Relaxed structures from a DFT study of interstitial Ta at the 90° Shockley partial in Si (Fd-3m)

They can include metastable forms and reference structures, such as a clean host or a free molecule. Learned potentials proposed many of the starting structures, and made any amorphous part.

The defect in the dipole's cell (Si576Ta, charge +1), relaxed in r2SCAN:
577
Lattice="18.8602 -18.9094 0.0129 21.0645 18.9094 -0.0214 0 0 15.3992" pbc="T T T"
Si 19.64 -16.148 0.021
Si 21.828 -15.347 0.021
Si 15.068 -12.998 0.018
Si 21.738 -12.989 0.015
Si 17.29 -12.204 0.018
Si 23.923 -12.16 0.012
Si 10.55 -9.861 0.019
Si 17.26 -9.838 0.014
Si 23.898 -9.818 0.008
Si 19.487 -9.053 0.012
Si 19.518 -6.692 0.011
Si 8.261 -5.881 0.011
Si 15.071 -5.896 0.006
Si 21.746 -5.902 0.007
Si 28.339 -5.928 0.011
Si 28.379 -3.586 0.026
Si 8.185 -3.508 0
Si 15.167 -3.53 0.004
Si 21.849 -3.543 0.01
Si 3.679 -2.755 0.022
Si 17.441 -2.757 0.005
Si 24.083 -2.75 0.004
Si 17.737 -0.408 0.013
Si 1.082 0.399 0.033
Si 19.975 0.397 -0.005
Si 20.26 2.745 0.006
Si 34.004 2.705 0.02
Si 7.337 2.79 0.002
Si 13.743 2.894 0.015
Si 22.508 3.544 0.007
Si 36.219 3.544 0.008
Si 15.954 3.601 0.005
Si 29.359 5.838 0.026
Si 16.02 5.936 0.007
Si 22.619 5.902 0.005
Si 31.608 6.647 0.003
Si 18.23 6.705 0.001
Si 24.862 6.68 0.009
Si 24.895 9.047 0.005
Si 11.614 9.053 -0.011
Si 18.257 9.05 0
Si 13.845 9.731 0.041
Si 20.463 9.845 -0.002
Si 27.129 9.831 0.017
Si 20.431 12.2 -0.007
Si 27.106 12.206 0.003
Si 22.637 12.994 -0.005
Si 22.536 15.352 -0.005
Si 18.192 16.181 0.022
Ta 32.67 -4.435 0.099
Si 3.348 -0.397 0.084
Si 7.629 0.428 0.073
Si 29.325 3.444 0.054
Si 30.569 -2.805 0.224
Si 13.348 0.612 0.263
Si 31.133 -0.585 0.705
Si 11.134 0.616 1.255
Si 33.337 -0.609 1.688
Si 11.72 -3.423 1.806
Si 10.577 2.867 1.76
Si 16.323 -16.139 1.948
Si 18.526 -15.342 1.947
Si 18.423 -12.986 1.94
Si 25.025 -12.956 1.923
Si 13.896 -12.252 1.941
Si 20.631 -12.196 1.938
Si 13.893 -9.86 1.932
Si 20.597 -9.84 1.933
Si 27.185 -9.812 1.907
Si 16.133 -9.061 1.94
Si 29.403 -9.084 1.929
Si 9.432 -9.038 1.945
Si 22.806 -9.041 1.934
Si 29.405 -6.76 1.915
Si 16.167 -6.685 1.942
Si 22.835 -6.691 1.931
Si 9.437 -6.634 1.932
Si 18.414 -5.908 1.937
Si 25.05 -5.906 1.923
Si 11.688 -5.822 1.87
Si 25.137 -3.554 1.93
Si 18.517 -3.544 1.94
Si 33.69 -2.894 1.949
Si 20.767 -2.752 1.931
Si 14.057 -2.701 1.908
Si 21.042 -0.401 1.914
Si 27.609 -0.417 1.891
Si 23.312 0.393 1.865
Si 37.711 0.411 1.925
Si 23.619 2.741 1.92
Si 4.075 2.763 1.935
Si 16.967 2.753 1.936
Si 32.728 3.393 1.937
Si 19.194 3.543 1.933
Si 25.911 3.496 1.92
Si 6.227 3.611 1.905
Si 12.711 3.727 1.921
Si 32.72 5.807 1.925
Si 19.301 5.897 1.928
Si 25.988 5.872 1.924
Si 12.734 6.035 1.931
Si 14.954 6.721 1.937
Si 21.524 6.696 1.929
Si 8.343 6.772 1.861
Si 28.268 9.034 1.941
Si 21.56 9.055 1.928
Si 17.172 9.822 1.937
Si 23.784 9.846 1.927
Si 23.76 12.211 1.924
Si 19.327 12.975 1.927
Si 25.982 13.01 1.928
Si 21.409 16.145 1.927
Si 21.082 18.503 1.93
Si 31.579 -5.952 2.021
Si 4.834 -3.533 1.951
Si 27.353 -2.774 1.952
Si 7.057 -2.705 1.958
Si 14.529 -0.373 2.009
Si 4.48 0.416 2.003
Si 16.747 0.4 1.961
Si 30.376 2.67 2.044
Si 28.249 6.635 1.965
Si 14.974 9.047 1.973
Si 17.147 12.156 1.95
Si 19.23 15.324 1.954
Si 6.792 -0.338 2.108
Si 31.427 -3.622 2.233
Si 29.796 0.374 2.343
Si 11.233 -0.342 3.462
Si 34.254 0.346 3.696
Si 9.467 3.684 3.694
Si 26.088 -9.066 3.839
Si 12.777 -9.029 3.849
Si 26.095 -6.737 3.846
Si 12.793 -6.629 3.826
Si 28.313 -6.037 3.849
Si 24.07 -2.757 3.85
Si 10.659 -2.648 3.754
Si 24.287 -0.403 3.825
Si 36.564 -0.411 3.792
Si 26.501 0.379 3.779
Si 33.983 2.713 3.834
Si 13.684 2.78 3.827
Si 22.522 3.54 3.846
Si 36.209 3.537 3.842
Si 22.63 5.903 3.848
Si 9.449 6.009 3.763
Si 24.876 6.686 3.846
Si 11.641 6.773 3.85
Si 24.913 9.061 3.847
Si 27.149 12.255 3.848
Si 22.63 12.985 3.849
Si 22.527 15.341 3.849
Si 18.088 16.15 3.844
Si 19.647 -16.144 3.872
Si 21.833 -15.34 3.872
Si 15.064 -13.007 3.862
Si 21.734 -12.99 3.863
Si 17.288 -12.212 3.863
Si 23.927 -12.192 3.857
Si 10.548 -9.866 3.866
Si 17.262 -9.847 3.86
Si 23.889 -9.849 3.855
Si 19.488 -9.06 3.858
Si 19.521 -6.701 3.856
Si 15.055 -5.869 3.864
Si 21.745 -5.905 3.854
Si 8.325 -5.802 3.865
Si 28.307 -3.73 3.862
Si 21.845 -3.55 3.852
Si 34.795 -3.627 3.872
Si 15.126 -3.493 3.87
Si 8.311 -3.387 3.855
Si 3.66 -2.764 3.869
Si 17.42 -2.744 3.866
Si 3.336 -0.404 3.872
Si 17.722 -0.396 3.921
Si 1.104 0.407 3.85
Si 13.43 0.424 3.901
Si 19.993 0.395 3.872
Si 20.272 2.746 3.854
Si 26.983 2.706 3.881
Si 7.294 2.894 3.857
Si 15.902 3.546 3.858
Si 29.354 5.834 3.924
Si 15.998 5.896 3.862
Si 31.607 6.64 3.859
Si 18.214 6.674 3.856
Si 18.25 9.02 3.859
Si 11.637 9.094 3.856
Si 13.851 9.822 3.876
Si 20.453 9.832 3.855
Si 27.152 9.863 3.857
Si 13.849 12.149 3.88
Si 20.427 12.188 3.853
Si 16.028 12.946 3.855
Si 29.318 3.437 3.992
Si 7.703 0.604 4.124
Si 30.405 -2.817 4.16
Si 29.881 -0.551 4.566
Si 9.906 0.608 5.124
Si 27.67 -0.599 5.536
Si 10.444 2.852 5.627
Si 11.71 -3.433 5.74
Si 33.409 -0.424 5.725
Si 37.699 0.398 5.711
Si 8.356 6.748 5.713
Si 21.103 18.511 5.746
Si 16.299 -16.152 5.791
Si 18.507 -15.355 5.795
Si 18.412 -12.996 5.792
Si 25.022 -12.943 5.796
Si 13.942 -12.202 5.787
Si 20.622 -12.207 5.789
Si 20.586 -9.851 5.787
Si 13.916 -9.827 5.773
Si 27.192 -9.828 5.758
Si 22.794 -9.059 5.779
Si 29.398 -9.065 5.791
Si 9.431 -9.044 5.792
Si 16.151 -9.046 5.783
Si 16.181 -6.679 5.778
Si 22.816 -6.713 5.78
Si 29.399 -6.743 5.795
Si 9.436 -6.643 5.787
Si 31.604 -6.009 5.821
Si 18.425 -5.905 5.78
Si 25.027 -5.942 5.772
Si 11.683 -5.83 5.764
Si 25.079 -3.607 5.781
Si 4.822 -3.55 5.784
Si 18.53 -3.547 5.779
Si 27.286 -2.886 5.774
Si 20.779 -2.752 5.779
Si 33.707 -2.785 5.785
Si 7.03 -2.706 5.773
Si 14.017 -2.696 5.818
Si 21.061 -0.403 5.791
Si 4.318 0.41 5.824
Si 16.588 0.402 5.845
Si 23.298 0.405 5.774
Si 16.956 2.742 5.784
Si 4.078 2.774 5.784
Si 23.598 2.754 5.782
Si 19.191 3.531 5.778
Si 25.87 3.532 5.784
Si 32.861 3.518 5.793
Si 6.235 3.631 5.801
Si 12.657 3.583 5.753
Si 12.703 5.928 5.759
Si 19.301 5.888 5.779
Si 25.972 5.898 5.782
Si 32.785 5.89 5.779
Si 14.915 6.695 5.779
Si 21.526 6.685 5.775
Si 28.226 6.673 5.816
Si 14.938 9.036 5.794
Si 21.562 9.045 5.775
Si 28.259 9.056 5.791
Si 17.148 9.81 5.773
Si 23.786 9.834 5.774
Si 17.128 12.151 5.766
Si 23.759 12.199 5.77
Si 19.31 12.986 5.768
Si 25.978 12.996 5.772
Si 19.206 15.342 5.767
Si 21.396 16.148 5.765
Si 31.597 -3.691 5.941
Si 6.527 -0.372 5.884
Si 14.265 -0.335 5.947
Si 30.636 2.7 5.902
Si 31.233 0.395 6.202
Si 9.813 -0.373 7.309
Si 26.761 0.343 7.55
Si 10.409 -2.68 7.597
Si 24.443 -0.408 7.644
Si 34.517 0.374 7.611
Si 9.463 3.675 7.587
Si 9.441 5.998 7.639
Si 19.64 -16.148 7.72
Si 21.828 -15.347 7.72
Si 15.071 -12.994 7.717
Si 21.737 -12.99 7.714
Si 17.293 -12.2 7.718
Si 23.922 -12.161 7.712
Si 10.55 -9.861 7.719
Si 17.261 -9.836 7.714
Si 23.897 -9.82 7.707
Si 19.487 -9.052 7.711
Si 12.786 -9.05 7.7
Si 26.105 -9.038 7.683
Si 12.815 -6.665 7.676
Si 19.518 -6.692 7.711
Si 26.127 -6.699 7.696
Si 8.263 -5.881 7.711
Si 15.071 -5.896 7.706
Si 21.745 -5.902 7.706
Si 28.34 -5.932 7.716
Si 28.381 -3.587 7.728
Si 34.814 -3.638 7.675
Si 8.186 -3.508 7.7
Si 15.167 -3.53 7.705
Si 21.846 -3.543 7.709
Si 3.678 -2.755 7.719
Si 17.441 -2.758 7.705
Si 24.079 -2.75 7.702
Si 17.737 -0.409 7.713
Si 36.725 -0.41 7.667
Si 1.082 0.398 7.733
Si 19.975 0.394 7.695
Si 20.261 2.742 7.706
Si 27.02 2.702 7.672
Si 34.016 2.71 7.719
Si 7.339 2.791 7.701
Si 13.743 2.893 7.714
Si 22.508 3.543 7.707
Si 15.954 3.599 7.702
Si 36.225 3.551 7.709
Si 29.36 5.838 7.727
Si 16.019 5.933 7.7
Si 22.619 5.901 7.705
Si 31.609 6.648 7.703
Si 11.645 6.738 7.679
Si 18.229 6.703 7.699
Si 24.862 6.68 7.709
Si 18.254 9.049 7.699
Si 24.896 9.047 7.705
Si 11.644 9.06 7.685
Si 13.851 9.819 7.719
Si 20.46 9.847 7.696
Si 27.13 9.833 7.717
Si 13.834 12.152 7.732
Si 20.431 12.203 7.69
Si 27.108 12.208 7.702
Si 16.026 12.937 7.677
Si 22.637 12.996 7.692
Si 22.535 15.354 7.69
Si 18.107 16.135 7.695
Si 3.348 -0.396 7.782
Si 7.629 0.429 7.772
Si 29.327 3.443 7.755
Si 30.591 -2.847 7.878
Si 13.348 0.611 7.962
Si 31.138 -0.603 8.379
Si 11.134 0.616 8.954
Si 33.343 -0.604 9.371
Si 11.72 -3.423 9.507
Si 10.577 2.867 9.458
Si 16.323 -16.146 9.646
Si 18.524 -15.344 9.646
Si 18.422 -12.988 9.64
Si 25.023 -12.96 9.622
Si 13.896 -12.253 9.64
Si 20.63 -12.197 9.637
Si 13.893 -9.86 9.632
Si 20.596 -9.842 9.633
Si 27.184 -9.821 9.604
Si 16.133 -9.062 9.64
Si 29.403 -9.1 9.619
Si 9.432 -9.038 9.645
Si 22.804 -9.043 9.633
Si 29.403 -6.781 9.623
Si 16.166 -6.686 9.642
Si 22.831 -6.693 9.63
Si 9.437 -6.634 9.632
Si 18.413 -5.908 9.637
Si 25.046 -5.909 9.62
Si 11.688 -5.822 9.57
Si 25.131 -3.558 9.627
Si 4.832 -3.533 9.649
Si 18.516 -3.545 9.641
Si 33.749 -2.897 9.613
Si 20.766 -2.753 9.632
Si 27.345 -2.781 9.648
Si 14.057 -2.701 9.609
Si 21.041 -0.402 9.615
Si 27.605 -0.423 9.589
Si 23.31 0.393 9.566
Si 37.708 0.403 9.618
Si 23.618 2.741 9.62
Si 4.074 2.761 9.635
Si 16.967 2.754 9.634
Si 32.731 3.389 9.635
Si 19.194 3.541 9.631
Si 25.91 3.496 9.619
Si 6.226 3.608 9.605
Si 12.711 3.728 9.619
Si 32.72 5.804 9.625
Si 19.301 5.895 9.625
Si 25.988 5.872 9.624
Si 12.736 6.034 9.626
Si 14.954 6.725 9.625
Si 21.523 6.696 9.627
Si 8.341 6.766 9.56
Si 14.964 9.049 9.631
Si 28.268 9.035 9.64
Si 21.56 9.056 9.624
Si 17.16 9.836 9.622
Si 23.784 9.847 9.625
Si 17.137 12.179 9.605
Si 23.765 12.212 9.619
Si 19.323 12.987 9.615
Si 25.985 13.011 9.625
Si 19.218 15.337 9.616
Si 21.4 16.145 9.616
Si 21.081 18.502 9.628
Si 31.597 -6.021 9.692
Si 7.056 -2.704 9.657
Si 14.529 -0.373 9.709
Si 4.479 0.415 9.702
Si 16.746 0.4 9.661
Si 30.381 2.657 9.738
Si 28.248 6.636 9.664
Si 31.584 -3.698 9.791
Si 6.792 -0.338 9.807
Si 29.8 0.352 10.028
Si 11.233 -0.341 11.162
Si 34.251 0.336 11.388
Si 9.467 3.682 11.393
Si 26.086 -9.072 11.535
Si 12.776 -9.031 11.549
Si 26.086 -6.744 11.544
Si 12.793 -6.63 11.526
Si 28.302 -6.046 11.541
Si 34.821 -3.632 11.547
Si 24.071 -2.757 11.549
Si 10.658 -2.648 11.454
Si 24.287 -0.403 11.525
Si 36.563 -0.419 11.488
Si 1.104 0.406 11.547
Si 26.502 0.377 11.477
Si 33.982 2.705 11.534
Si 13.685 2.782 11.526
Si 22.522 3.541 11.546
Si 36.207 3.533 11.538
Si 22.63 5.904 11.547
Si 9.449 6.006 11.461
Si 18.213 6.678 11.548
Si 24.875 6.686 11.545
Si 11.642 6.77 11.547
Si 18.247 9.026 11.541
Si 11.64 9.089 11.549
Si 24.912 9.062 11.546
Si 20.452 9.835 11.549
Si 13.88 12.11 11.546
Si 20.433 12.191 11.536
Si 27.149 12.255 11.548
Si 16.043 12.944 11.53
Si 22.634 12.985 11.541
Si 22.52 15.341 11.54
Si 18.105 16.144 11.535
Si 19.646 -16.145 11.571
Si 21.832 -15.342 11.571
Si 15.062 -13.01 11.56
Si 21.733 -12.992 11.562
Si 17.287 -12.214 11.563
Si 23.925 -12.195 11.557
Si 10.548 -9.868 11.566
Si 23.887 -9.852 11.554
Si 17.261 -9.849 11.56
Si 19.487 -9.061 11.558
Si 19.52 -6.701 11.556
Si 15.055 -5.87 11.564
Si 21.744 -5.906 11.554
Si 8.324 -5.801 11.565
Si 28.298 -3.74 11.559
Si 21.846 -3.551 11.552
Si 15.126 -3.493 11.57
Si 8.309 -3.387 11.555
Si 3.655 -2.764 11.567
Si 17.42 -2.744 11.567
Si 3.335 -0.404 11.571
Si 17.721 -0.394 11.622
Si 13.429 0.425 11.601
Si 19.993 0.395 11.573
Si 20.272 2.746 11.554
Si 26.98 2.704 11.579
Si 7.293 2.893 11.556
Si 15.902 3.549 11.556
Si 29.353 5.829 11.618
Si 15.997 5.901 11.553
Si 31.606 6.636 11.558
Si 13.864 9.793 11.559
Si 27.151 9.864 11.557
Si 30.413 -2.829 11.672
Si 29.315 3.431 11.683
Si 7.703 0.603 11.824
Si 29.888 -0.587 12.249
Si 9.906 0.607 12.824
Si 27.675 -0.605 13.229
Si 10.444 2.852 13.327
Si 31.593 -6.087 13.438
Si 11.709 -3.433 13.439
Si 33.741 -2.766 13.429
Si 33.392 -0.427 13.42
Si 37.7 0.402 13.399
Si 8.354 6.743 13.411
Si 17.157 12.142 13.426
Si 21.105 18.512 13.445
Si 16.297 -16.15 13.488
Si 18.507 -15.355 13.494
Si 18.412 -12.997 13.491
Si 25.02 -12.946 13.495
Si 13.938 -12.208 13.486
Si 20.621 -12.208 13.489
Si 20.586 -9.852 13.486
Si 13.914 -9.831 13.472
Si 27.187 -9.834 13.456
Si 22.794 -9.06 13.479
Si 29.392 -9.074 13.482
Si 9.43 -9.045 13.491
Si 16.15 -9.048 13.482
Si 29.376 -6.755 13.493
Si 16.18 -6.681 13.478
Si 22.814 -6.714 13.48
Si 9.435 -6.644 13.487
Si 18.425 -5.906 13.48
Si 25.024 -5.942 13.471
Si 11.682 -5.83 13.464
Si 31.554 -3.71 13.458
Si 4.818 -3.55 13.482
Si 25.081 -3.607 13.481
Si 18.53 -3.548 13.479
Si 27.289 -2.889 13.468
Si 20.78 -2.752 13.479
Si 7.027 -2.707 13.472
Si 14.017 -2.695 13.518
Si 21.062 -0.402 13.491
Si 4.317 0.409 13.523
Si 16.587 0.405 13.545
Si 23.299 0.405 13.474
Si 16.955 2.746 13.483
Si 4.077 2.772 13.484
Si 23.597 2.754 13.481
Si 19.19 3.536 13.476
Si 25.87 3.532 13.483
Si 32.85 3.507 13.491
Si 6.234 3.629 13.5
Si 12.658 3.582 13.453
Si 12.703 5.928 13.458
Si 19.299 5.894 13.474
Si 25.972 5.897 13.481
Si 32.781 5.882 13.478
Si 14.918 6.686 13.48
Si 21.525 6.687 13.473
Si 28.226 6.67 13.513
Si 14.949 9.027 13.483
Si 21.56 9.047 13.472
Si 28.258 9.054 13.489
Si 17.157 9.805 13.466
Si 23.784 9.834 13.473
Si 23.756 12.199 13.467
Si 19.33 12.982 13.458
Si 25.975 12.995 13.471
Si 19.217 15.338 13.458
Si 21.405 16.149 13.468
Si 6.526 -0.373 13.584
Si 14.264 -0.334 13.646
Si 30.621 2.69 13.594
Si 31.216 0.382 13.901
Si 9.813 -0.373 15.009
Si 26.767 0.341 15.247
Si 34.961 -3.643 15.289
Si 10.408 -2.68 15.297
Si 24.447 -0.408 15.343
Si 34.501 0.36 15.308
Si 9.463 3.673 15.287
Si 9.436 5.995 15.34
Si 13.914 12.029 15.337
Si 12.785 -9.051 15.399
Si 26.106 -9.036 15.382
Si 12.815 -6.665 15.375
Si 26.125 -6.695 15.394
Si 36.725 -0.379 15.364
Si 27.019 2.701 15.37
Si 11.642 6.73 15.38
Si 16.135 12.872 15.379
